Relaxed crystal structures

NaLiNb2O6 (R3), relaxed in PBE0:
{"group": "R3", "cell": {"a": 5.336, "c": 13.847}, "sites": [["Li", "3a", 0, 0, 0.285], ["Na", "3a", 0, 0, 0.76], ["Nb", "3a", 0, 0, -0.0046], ["Nb", "3a", 0, 0, 0.499], ["O", "9b", 0.0941, 0.3428, 0.06], ["O", "9b", 0.6645, 0.9355, 0.5627]]}

NaLiNb2O6 (Pc), relaxed in r2SCAN:
{"group": "Pc", "cell": {"a": 7.747, "b": 5.326, "c": 5.527, "beta": 93.12}, "sites": [["Li", "2a", 0.714, 0.7587, 0.572], ["Na", "2a", 0.2327, 0.7525, 0.5315], ["Nb", "2a", -0.0079, 0.752, -0.0056], ["Nb", "2a", 0.5032, 0.7502, 0.0159], ["O", "2a", 0.061, 0.9633, 0.2531], ["O", "2a", 0.9645, 0.4474, 0.1635], ["O", "2a", 0.7623, 0.8591, 0.9597], ["O", "2a", 0.4812, 0.0584, 0.1776], ["O", "2a", 0.5734, 0.5534, 0.2902], ["O", "2a", 0.2685, 0.6686, 0.9756]]}

Na2LiNb3O9 (P3c1), relaxed in r2SCAN:
{"group": "P3c1", "cell": {"a": 5.395, "c": 13.842}, "sites": [["Li", "2a", 0, 0, 0.287], ["Na", "2b", "1/3", "2/3", 0.93], ["Na", "2c", "2/3", "1/3", 0.5968], ["Nb", "2a", 0, 0, 0.0018], ["Nb", "2b", "1/3", "2/3", 0.6685], ["Nb", "2c", "2/3", "1/3", 0.331], ["O", "6d", 0.0913, 0.3409, 0.0658], ["O", "6d", 0.7613, 0.6738, 0.3976], ["O", "6d", 0.3989, 0.0021, 0.7333]]}

Na5Li3Nb8O24 (R3), relaxed in r2SCAN:
{"group": "R3", "cell": {"a": 10.768, "c": 13.844}, "sites": [["Li", "9b", 0.4977, -0.0007, 0.286], ["Na", "3a", 0, 0, 0.2621], ["Na", "3a", 0, 0, 0.7619], ["Na", "9b", 0.5002, 0.0013, 0.7622], ["Nb", "3a", 0, 0, 0.9991], ["Nb", "9b", 0.501, 0.0017, 0.9972], ["Nb", "3a", 0, 0, 0.4993], ["Nb", "9b", 0.4968, -0.0045, 0.5004], ["O", "9b", 0.9546, 0.8298, 0.065], ["O", "9b", 0.4542, 0.832, 0.0631], ["O", "9b", 0.952, 0.3278, 0.0613], ["O", "9b", 0.4546, 0.327, 0.062], ["O", "9b", 0.6701, 0.5437, 0.563], ["O", "9b", 0.1707, 0.5322, 0.5656], ["O", "9b", 0.6655, 0.0328, 0.5659], ["O", "9b", 0.1669, 0.0335, 0.5646]]}

Na5Li3Nb8O24 (R3), no spin, relaxed in r2SCAN:
{"group": "R3", "cell": {"a": 5.381, "c": 55.398}, "sites": [["Li", "3a", 0, 0, 0.0716], ["Li", "3a", 0, 0, 0.1968], ["Li", "3a", 0, 0, 0.3217], ["Na", "3a", 0, 0, 0.4409], ["Na", "3a", 0, 0, 0.5661], ["Na", "3a", 0, 0, 0.6906], ["Na", "3a", 0, 0, 0.816], ["Na", "3a", 0, 0, 0.9413], ["Nb", "3a", 0, 0, -0.0002], ["Nb", "3a", 0, 0, 0.1254], ["Nb", "3a", 0, 0, 0.2506], ["Nb", "3a", 0, 0, 0.3754], ["Nb", "3a", 0, 0, 0.5005], ["Nb", "3a", 0, 0, 0.6257], ["Nb", "3a", 0, 0, 0.7493], ["Nb", "3a", 0, 0, 0.8745], ["O", "9b", 0.0924, 0.3429, 0.016], ["O", "9b", 0.6589, 0.9095, 0.1414], ["O", "9b", 0.0905, 0.3411, 0.2666], ["O", "9b", 0.6643, 0.9366, 0.3915], ["O", "9b", 0.0639, 0.3356, 0.5166], ["O", "9b", 0.6643, 0.9353, 0.6418], ["O", "9b", 0.0936, 0.3406, 0.7659], ["O", "9b", 0.6594, 0.9063, 0.8911]]}

Na5Li3Nb8O24 (R3), relaxed in r2SCAN:
{"group": "R3", "cell": {"a": 5.381, "c": 55.4}, "sites": [["Li", "3a", 0, 0, 0.0716], ["Li", "3a", 0, 0, 0.1968], ["Li", "3a", 0, 0, 0.3217], ["Na", "3a", 0, 0, 0.4409], ["Na", "3a", 0, 0, 0.566], ["Na", "3a", 0, 0, 0.6906], ["Na", "3a", 0, 0, 0.816], ["Na", "3a", 0, 0, 0.9412], ["Nb", "3a", 0, 0, -0.0003], ["Nb", "3a", 0, 0, 0.1253], ["Nb", "3a", 0, 0, 0.2505], ["Nb", "3a", 0, 0, 0.3753], ["Nb", "3a", 0, 0, 0.5004], ["Nb", "3a", 0, 0, 0.6256], ["Nb", "3a", 0, 0, 0.7492], ["Nb", "3a", 0, 0, 0.8744], ["O", "9b", 0.0924, 0.3429, 0.016], ["O", "9b", 0.6589, 0.9095, 0.1413], ["O", "9b", 0.0904, 0.3411, 0.2665], ["O", "9b", 0.6643, 0.9364, 0.3914], ["O", "9b", 0.0641, 0.3356, 0.5166], ["O", "9b", 0.6643, 0.9351, 0.6418], ["O", "9b", 0.0936, 0.3406, 0.7659], ["O", "9b", 0.6593, 0.9063, 0.8911]]}

Na5Li3Nb8O24 (R-3), relaxed in r2SCAN:
{"group": "R-3", "cell": {"a": 5.294, "c": 120.595}, "sites": [["Li", "6c", 0, 0, 0.6696], ["Li", "6c", 0, 0, 0.4559], ["Li", "6c", 0, 0, 0.7951], ["Na", "6c", 0, 0, 0.7047], ["Na", "6c", 0, 0, 0.0442], ["Na", "6c", 0, 0, 0.0813], ["Na", "6c", 0, 0, 0.4208], ["Na", "6c", 0, 0, 0.8302], ["Nb", "6c", 0, 0, 0.0171], ["Nb", "6c", 0, 0, 0.3555], ["Nb", "6c", 0, 0, 0.3937], ["Nb", "6c", 0, 0, 0.7318], ["Nb", "6c", 0, 0, 0.7701], ["Nb", "6c", 0, 0, 0.1084], ["Nb", "6c", 0, 0, 0.1426], ["Nb", "6c", 0, 0, 0.481], ["O", "18f", 0.6541, 0.7007, 0.0105], ["O", "18f", 0.6799, 0.9512, 0.0289], ["O", "18f", 0.6547, 0.7158, 0.3868], ["O", "18f", 0.6786, 0.9508, 0.4054], ["O", "18f", 0.6534, 0.7154, 0.7633], ["O", "18f", 0.6792, 0.966, 0.7817], ["O", "18f", 0.6542, 0.7007, 0.136], ["O", "18f", 0.6799, 0.951, 0.1544]]}

Na5Li3Nb8O24 (Pm), relaxed in r2SCAN:
{"group": "Pm", "cell": {"a": 10.86, "b": 7.689, "c": 5.52, "beta": 90.28}, "sites": [["Li", "1a", 0.9925, 0, 0.08], ["Li", "1a", 0.4931, 0, 0.0762], ["Li", "1a", 0.1989, 0, 0.6101], ["Na", "1a", 0.7354, 0, 0.558], ["Na", "1b", -0.0219, 0.5, 1.0032], ["Na", "1b", 0.4784, 0.5, 1.0073], ["Na", "1b", 0.2336, 0.5, 0.5083], ["Na", "1b", 0.7323, 0.5, 0.5052], ["Nb", "2c", 0.2293, 0.249, 0.0386], ["Nb", "2c", 0.7279, 0.2492, 0.0359], ["Nb", "2c", -0.0152, 0.2465, 0.5381], ["Nb", "2c", 0.4822, 0.2449, 0.5432], ["O", "1a", 0.0264, 0, 0.4622], ["O", "1a", 0.518, 0, 0.4584], ["O", "1a", 0.1862, 0, 0.9868], ["O", "1a", 0.6854, 0, 1.001], ["O", "1b", 0.9506, 0.5, 0.5393], ["O", "1b", 0.4487, 0.5, 0.5411], ["O", "1b", 0.2673, 0.5, 0.0001], ["O", "1b", 0.7688, 0.5, 0.0054], ["O", "2c", 0.3331, 0.2198, 0.3107], ["O", "2c", 0.8375, 0.2148, 0.3029], ["O", "2c", 0.3891, 0.1984, 0.8194], ["O", "2c", 0.8866, 0.198, 0.8076], ["O", "2c", 0.1368, 0.2728, 0.706], ["O", "2c", 0.6346, 0.2767, 0.7111], ["O", "2c", 0.0861, 0.2934, 0.2125], ["O", "2c", 0.588, 0.2938, 0.2193]]}
